Relaxed structures: Bi3Au on amorphous Al2O3

The learned potential PET-MAD made the oxide and the electrode by melting and quenching. DFT then relaxed the atoms toward forces of 0.1 eV/Å.

A periodic stack of oxide and electrode (Al58Au10Bi29O87), relaxed in r2SCAN:
184
Lattice="10.5 0 0 0 10.5 0 0 0 28.0616" pbc="T T T"
O 6.756 3.455 0.232
Al 3.393 5.964 0.239
O 9.508 4.626 0.348
Al 0.903 0.587 0.403
Al 6.368 1.772 0.522
O 6.8 5.94 0.463
O 4.589 1.415 0.606
O 4.03 4.235 0.568
O 2.286 9.948 0.833
Al 4.112 10.184 0.804
O 1.628 6.031 0.918
Al 3.387 2.673 0.951
Al 1.661 7.972 1.042
Al 7.848 4.643 1.067
Al 6.22 7.576 1.147
O 10.357 8.304 1.241
Al 0.173 5.304 1.516
O 4.572 6.757 1.522
O 5.501 9.448 1.641
O 0.222 1.211 1.896
O 6.789 1.408 2.179
O 9.458 6.242 2.402
O 8.635 9.785 2.508
O 2.871 2.428 2.645
O 7.193 7.666 2.6
O 0.773 4.146 2.677
O 7.926 4.143 2.737
O 2.438 7.849 2.661
Al 9.046 8.018 2.742
Al 6.861 10.159 2.677
Al 1.093 2.434 2.881
Al 3.824 6.664 3.148
Al 9.78 0.462 3.354
Al 7.192 2.704 3.544
O 3.214 5.076 3.68
Al 8.609 5.512 3.847
O 8.436 1.464 4.035
O 5.444 2.998 4.063
Al 3.619 3.27 4.148
Al 1.598 8.408 4.082
O 0.204 9.489 4.186
O 0.464 1.586 4.26
Al 1.355 5.011 4.292
O 6.483 9.583 4.287
Al 6.687 7.676 4.403
O 4.787 7.425 4.485
O 8.797 7.471 4.471
O 6.957 5.857 4.616
O 10.03 4.928 4.761
O 1.431 6.791 4.823
O 2.792 9.32 4.974
O 1.961 3.482 5.084
O 7.661 3.367 5.349
O 3.905 1.818 5.556
Al 8.474 1.771 5.841
Al 0.941 2.199 5.833
Al 5.561 2.53 5.88
Al 3.94 8.21 5.862
Al 3.254 0.251 5.963
Al 0.114 9.876 6.05
Al 6.465 9.939 6.026
Al 6.93 4.845 6.064
O 9.15 0.198 6.271
O 6.703 1.186 6.283
Al 8.742 7.461 6.265
O 7.142 8.267 6.297
O 1.512 0.571 6.441
Al 9.852 4.618 6.506
O 4.711 9.727 6.472
O 9.938 2.819 6.566
O 5.563 4.048 6.73
Al 1.318 6.915 6.679
O 10.406 8.171 6.677
O 8.409 5.704 6.803
O 2.911 7.476 7.008
O 0.707 5.407 7.178
Bi 2.641 9.598 9.512
Bi 2.794 2.242 9.775
Bi 1.147 6.751 10.27
Bi 9.25 2.84 10.63
Bi 7.211 9.073 10.738
Bi 10.366 10.165 10.856
Au 1.156 4.022 11.101
Bi 5.017 3.329 11.544
Au 3.396 5.589 11.462
Bi 4.245 8.299 11.727
Au 9.573 7.484 11.856
Bi 7.081 6.159 11.997
Au 2.471 0.388 12.116
Au 7.807 3.461 12.939
Bi 6.591 0.699 13.069
Bi 10.409 1.666 13.329
Au 8.913 9.747 13.571
Bi 0.117 5.143 13.686
Bi 3.286 2.474 13.926
Bi 3.09 9.242 14.436
Bi 3.248 6.001 14.637
Bi 7.177 7.713 14.758
Bi 0.12 8.047 14.936
Bi 6.319 4.624 15.204
Au 5.623 9.967 15.549
Bi 7.595 1.729 16.047
Au 4.787 2.174 16.321
Bi 10.423 3.541 16.687
Au 2.678 4.008 16.748
Au 0.333 0.621 17.545
Bi 2.924 6.599 17.914
Bi 0.059 8.2 18.007
Bi 4.155 9.429 17.963
Bi 7.177 8.854 18.093
Bi 6.483 5.588 18.16
Bi 2.696 1.732 18.412
Bi 9.473 5.36 18.813
Bi 8.436 1.132 18.967
Bi 5.788 2.539 18.961
O 1.059 2.345 20.731
O 3.989 8.468 20.89
O 6.977 6.865 21.222
O 1.117 9.795 21.432
Al 0.373 0.977 21.501
O 2.154 4.951 21.458
O 6.432 3.427 21.645
Al 5.349 7.653 21.605
Al 6.479 5.138 21.849
Al 2.642 9 21.809
O 10.059 7.256 21.857
O 9.402 0.162 21.996
O 4.855 5.869 21.973
Al 0.999 6.175 21.981
Al 1.181 3.386 22.174
Al 8.323 7.007 22.372
Al 10.09 9.082 22.42
Al 3.626 4.666 22.56
O 2.127 7.444 22.595
O 7.196 0.837 22.834
O 5.796 8.877 22.835
O 2.761 3.091 22.947
O 0.05 2.083 23.019
Al 6.274 2.352 23.105
O 0.402 4.9 23.147
O 7.651 5.574 23.229
O 8.474 8.524 23.21
O 3.043 9.965 23.288
Al 8.858 1.448 23.385
O 5.019 3.679 23.737
Al 7.333 9.781 23.703
O 4.906 1.121 23.923
O 7.822 2.894 24.029
O 0.414 9.349 24.002
Al 4.753 9.763 23.971
Al 3.7 2.338 24.228
O 3.406 5.508 24.181
Al 2.758 7.089 24.195
Al 1.772 10.4 24.451
Al 7.725 4.514 24.666
Al 0.401 5.248 24.843
O 8.696 0.329 24.85
O 3.869 8.239 24.932
O 2.167 1.483 25.043
O 1.185 6.838 25.046
O 6.249 9.604 25.14
Al 4.598 4.706 25.262
O 9.242 4.977 25.491
Al 0.398 8.381 25.492
O 3.698 3.243 25.846
O 6.357 4.656 25.821
O 1.783 9.469 26.021
O 1.019 4.141 26.134
Al 2.083 2.73 26.295
Al 8.795 0.88 26.504
O 9.667 7.926 26.534
Al 3.303 8.7 26.518
O 9.549 2.35 26.785
Al 9.852 3.977 26.82
O 4.402 5.772 26.792
Al 6.373 9.672 26.861
O 4.619 9.609 27.246
O 7.134 0.741 27.325
Al 5.74 4.817 27.57
O 9.917 10.415 27.608
O 2.788 7.634 27.751
Al 9.227 8.767 27.944
O 1.953 2.076 27.965
O 7.352 8.599 27.957

A periodic stack of oxide and electrode (Al58Au10Bi29O87), relaxed in r2SCAN:
184
Lattice="10.5 0 0 0 10.5 0 0 0 27.8701" pbc="T T T"
O 4.048 5.639 0.003
O 10.274 7.645 0.13
O 6.015 0.142 0.191
O 6.865 4.394 0.212
Al 5.903 8.93 0.357
Al 5.181 4.371 0.477
O 0.48 1.955 0.603
Al 0.689 3.722 0.776
O 7.605 8.427 0.784
Al 2.509 5.637 0.901
Al 5.802 1.605 1.01
O 0.573 9.852 1.142
O 4.446 8.646 1.267
Al 8.005 3.869 1.389
O 7.489 2.115 1.606
O 2.289 3.972 1.6
O 9.757 4.242 1.678
O 1.749 6.879 1.888
Al 0.376 8.127 1.861
Al 0.883 0.868 1.994
O 4.869 4.384 2.275
O 4.811 1.766 2.492
O 9.338 7.233 2.562
Al 7.745 8.044 2.596
O 2.389 1.339 2.73
Al 3.43 3.126 2.691
O 6.168 7.161 2.655
Al 8.185 0.989 2.793
O 7.707 4.914 2.774
Al 4.632 8.064 2.872
O 9.957 0.977 3.006
Al 6.058 5.437 3.105
O 7.591 9.822 3.061
Al 9.441 5.495 3.188
Al 3.871 0.603 3.422
O 3.735 6.755 3.657
Al 1.913 6.867 3.705
O 0.976 8.474 3.654
O 4.442 9.508 3.931
O 0.59 5.63 3.967
O 2.877 3.661 4.342
O 7.988 1.589 4.425
O 7.651 7.871 4.684
Al 9.953 1.119 4.806
O 6.104 5.457 4.834
Al 7.65 9.596 4.88
O 3.873 1.327 5.007
O 10.435 2.785 5.038
O 8.899 5.315 5.055
Al 0.272 9.07 5.225
O 9.267 10.047 5.309
O 1.051 0.235 5.417
Al 1.446 3.558 5.506
Al 3.938 6.461 5.521
O 2.186 6.662 5.544
Al 7.527 6.381 5.582
Al 3.937 3.035 5.722
Al 0.472 6.205 5.759
Al 4.786 9.476 5.828
Al 7.045 1.752 5.912
O 6.414 10.454 5.85
O 4.974 7.76 6
O 5.689 2.882 6.112
Al 9.343 3.857 6.054
Al 2.564 0.772 6.154
O 10.308 7.715 6.179
Al 5.926 4.63 6.439
O 4.162 4.844 6.352
O 2.415 2.518 6.607
O 0.439 4.634 6.567
O 8.259 2.713 6.747
O 3.485 10.013 6.834
O 7.15 5.63 7.122
Bi 5.431 8.584 9.156
Bi 3.642 4.935 9.572
Bi 0.697 6.626 9.599
Au 5.366 0.463 10.481
Bi 9.015 3.75 10.632
Bi 2.764 9.008 10.628
Bi 2.635 1.722 10.71
Bi 6.617 6.09 10.718
Au 1.296 4.143 10.913
Bi 8.017 0.886 11.34
Bi 5.561 3.047 11.434
Au 7.11 8.721 11.627
Bi 9.572 7.164 12.082
Bi 2.92 6.289 12.189
Au 10.063 4.446 13.128
Au 2.425 0.237 13.162
Au 5.695 6.632 13.296
Bi 7.665 2.066 14.248
Bi 0.64 2.124 14.457
Bi 4.164 2.287 14.51
Bi 7.433 8.77 14.598
Bi 0.574 9.009 14.652
Bi 4.115 9.009 14.73
Bi 7.76 5.162 14.804
Bi 0.913 5.734 15.238
Bi 4.183 5.424 15.306
Au 9.127 0.275 15.85
Au 5.955 0.518 16.015
Au 9.053 7.211 16.325
Au 10.428 2.155 17.388
Bi 4.041 2.348 17.692
Bi 4.02 9.683 17.733
Bi 0.686 9.879 17.706
Bi 8.248 4.174 17.803
Bi 1.454 4.285 17.972
Bi 5.295 5.161 18.171
Bi 7.122 8.146 18.194
Bi 7.694 0.684 18.275
Bi 9.941 6.684 18.935
O 3.653 7.882 20.72
O 2.004 5.234 20.912
O 5.364 10.447 20.885
O 9.027 3.253 20.959
Al 2.373 6.874 21.243
O 0.839 7.803 21.418
O 6.095 2.962 21.511
Al 4.19 9.333 21.488
O 1.01 2.441 21.551
Al 7.638 3.935 21.575
O 7.571 5.766 21.585
Al 8.941 6.985 21.62
O 2.603 10.319 21.57
O 10.275 0.182 21.74
Al 6.238 1.113 21.779
Al 1.051 9.482 21.843
Al 9.782 2.003 21.894
O 3.372 2.859 21.972
Al 1.858 3.926 21.96
O 8.294 8.518 22.017
O 7.963 1.04 22.09
Al 2.323 1.429 22.196
Al 4.795 3.698 22.463
Al 8.777 10.053 22.531
O 4.904 5.478 22.58
Al 6.604 5.729 23.063
O 2.53 6.825 23.073
O 9.737 6.54 23.225
O 4.532 8.783 23.211
O 5.502 0.891 23.398
O 7.363 4.137 23.426
Al 0.891 7.324 23.542
Al 4.228 6.978 23.616
O 0.939 9.085 23.577
O 9.885 2.668 23.652
O 1.731 1.141 23.85
O 1.839 4.053 23.79
O 6.185 6.937 24.204
O 4.756 3.474 24.28
O 9.21 10.319 24.253
Al 8.512 3.331 24.555
Al 4.92 9.976 24.59
Al 5.69 2.03 24.726
Al 1.02 2.599 24.676
Al 0.503 10.449 24.654
Al 3.246 4.306 24.908
Al 9.407 6.242 24.984
O 7.436 1.976 25.233
O 3.821 6 25.19
O 6.673 9.646 25.206
O 0.578 6.762 25.275
Al 8.084 0.27 25.537
O 9.072 4.652 25.505
Al 6.786 7.901 25.505
O 4.602 1.018 25.649
O 3.909 8.897 25.702
O 0.205 1.476 25.815
O 8.458 7.533 25.908
O 2.55 3.06 25.977
O 0.941 9.586 26.167
Al 4.087 7.056 26.639
Al 3.519 1.792 26.802
Al 2.581 9.36 26.764
O 5.76 7.647 26.914
Al 0.915 6.826 26.968
O 9.005 10.249 26.996
Al 0.373 0.456 27.3
O 2.476 7.597 27.261
Al 8.878 8.512 27.429
O 2.563 0.49 27.455
O 1.155 5.192 27.642
O 4.706 2.693 27.865

A periodic stack of oxide and electrode (Al58Au10Bi29O87), relaxed in r2SCAN:
184
Lattice="10.5 0 0 0 10.5 0 0 0 28.624" pbc="T T T"
O 7.84 9.943 0.037
Al 3.562 1.671 0.223
O 4.436 3.217 0.215
Al 9.137 5.653 0.394
O 5.538 7.92 0.361
O 4.922 0.347 0.518
Al 1.943 5.873 0.488
Al 4.292 9.204 0.623
O 8.567 3.948 0.653
Al 9.668 9.968 0.73
Al 6.075 3.579 0.755
Al 6.641 0.376 0.919
O 6.995 2.084 0.917
O 0.279 5.43 0.937
O 1.053 9.977 0.915
O 9.695 1.199 0.99
O 8.048 6.778 0.979
O 2.099 7.512 1.133
Al 1.073 1.23 1.48
Al 6.455 6.814 1.523
O 5.638 5.164 1.633
Al 8.738 2.484 1.73
O 2.892 1.695 2.034
O 2.442 4.923 2.015
O 9.315 9.116 2.215
O 3.822 9.285 2.327
O 0.223 2.87 2.442
Al 0.726 4.578 2.498
Al 4.095 5.1 2.632
O 6.631 10.097 2.572
Al 2.738 7.934 2.729
O 4.039 6.772 3.191
O 6.724 7.517 3.163
Al 7.864 8.929 3.227
O 0.705 0.469 3.275
O 7.957 2.424 3.265
Al 0.05 9.35 3.486
Al 5.018 10.043 3.479
Al 3.55 2.345 3.552
O 4.973 1.276 3.844
O 4.399 3.901 3.848
O 1.392 8.21 3.833
O 10.479 5.101 3.926
Al 0.538 2.031 4.025
Al 6.732 1.786 4.31
Al 5.346 7.321 4.331
O 2.07 2.828 4.507
O 9.108 8.93 4.553
O 4.955 8.914 4.755
O 7.386 0.473 5.238
O 5.722 5.946 5.337
O 10.086 1.697 5.416
O 6.415 3.017 5.529
O 2.221 5.998 5.452
Al 10.108 5.326 5.588
Al 1.465 7.551 5.584
Al 2.245 4.276 5.758
Al 5.147 4.257 5.781
O 8.472 4.942 6.113
O 10.302 7.029 6.069
Al 8.752 0.761 6.193
Al 9.072 8.313 6.229
O 0.593 4.075 6.519
O 1.618 9.018 6.472
O 3.685 3.846 6.562
Al 7.06 6.037 6.556
O 7.601 7.623 6.726
Al 7.567 3.535 6.764
Al 0.005 2.481 6.991
O 9.522 9.867 7.022
O 8.684 2.284 7.313
O 6.354 4.65 7.411
Al 0.789 10.04 7.588
O 0.946 1.27 7.733
Bi 3.312 6.913 9.039
Bi 3.159 3.765 9.631
Bi 3.458 0.272 9.674
Au 1.405 8.855 9.783
Bi 8.449 10.162 10.159
Bi 9.695 7.199 10.308
Au 0.49 0.807 10.608
Bi 5.794 2.401 10.567
Bi 5.393 8.379 10.67
Bi 7.263 5.041 11.223
Au 4.268 5.757 11.486
Bi 9.927 3.295 11.648
Au 2.78 1.802 11.991
Au 1.934 4.455 12.378
Au 8.54 8.655 12.469
Bi 0.963 7.944 12.865
Bi 7.448 0.837 13.138
Bi 4.367 10.153 13.2
Bi 4.789 3.495 13.319
Bi 0.32 0.53 13.575
Au 7.889 3.993 13.84
Bi 4.221 7.032 14.011
Bi 0.025 5.427 14.279
Bi 7.378 6.864 14.314
Au 2.657 1.496 14.841
Au 8.756 9.476 15.085
Au 5.57 1.113 15.558
Bi 7.817 2.83 16.447
Bi 0.806 9.326 16.509
Bi 0.54 2.822 16.699
Bi 4.171 9.437 16.974
Bi 3.831 2.829 17.103
Bi 3.908 6.25 17.092
Bi 0.658 6.08 17.248
Bi 8.077 6.918 17.321
Bi 7.431 10.053 17.404
Bi 6.329 4.71 18.305
Bi 0.218 0.588 18.791
Bi 3.311 0.66 19.244
O 8.972 6.005 20.488
O 0.211 3.224 21.445
Al 9.776 4.748 21.376
Al 9.689 7.28 21.418
O 0.245 8.62 21.363
O 3.393 4.126 21.561
O 8.855 0.794 21.786
Al 2.006 3.129 22.033
O 0.344 5.947 22.126
O 2.121 1.407 22.184
O 6.137 5.966 22.176
Al 9.405 2.3 22.344
O 8.434 3.903 22.32
Al 4.543 5.088 22.416
O 8.289 8.162 22.352
Al 1.063 8.855 22.848
Al 8.777 9.89 22.778
O 3.519 6.454 23.041
O 2.742 9.376 22.952
Al 7.127 4.765 23.112
Al 6.868 7.356 23.074
Al 1.763 5.872 23.251
Al 3.084 0.673 23.403
O 1.676 4.091 23.528
O 5.622 3.937 23.553
O 5.612 8.41 23.712
O 10.334 9.8 23.73
Al 3.794 8.141 23.799
O 1.23 7.434 23.965
O 9.451 2.213 24.135
O 7.583 10.313 24.056
O 3.474 2.273 24.198
O 7.612 6.119 24.25
O 4.234 10.427 24.571
Al 5.078 2.725 24.808
Al 5.962 10.037 24.757
Al 2.569 3.724 25.058
Al 8.173 1.307 25.202
O 6.374 1.599 25.22
O 10.078 5.249 25.19
Al 10.115 3.441 25.307
O 2.267 5.574 25.372
O 3.369 8.147 25.521
Al 10.373 9.585 25.47
Al 0.742 6.647 25.57
O 9.841 7.829 25.644
Al 8.622 6.463 25.751
O 1.211 2.835 25.9
O 4.182 3.774 25.947
O 1.34 10.319 26.117
O 8.961 10.439 26.167
O 8.732 2.81 26.341
Al 3.686 9.834 26.32
O 5.537 9.394 26.444
Al 3.157 6.658 26.557
O 4.956 6.348 26.723
O 7.537 7.707 26.652
Al 1.755 1.394 26.846
O 3.49 1.039 27.015
Al 5.859 7.777 27.149
O 1.453 7.135 27.224
O 8.79 5.476 27.276
Al 8.481 9.077 27.257
Al 4.63 4.574 27.439
Al 8.08 3.876 27.526
O 6.389 4.195 27.718
O 3.158 9.048 27.93
O 3.135 5.404 27.967
O 10.051 8.801 28.042
Al 1.403 8.629 28.385
O 1.715 1.885 28.527
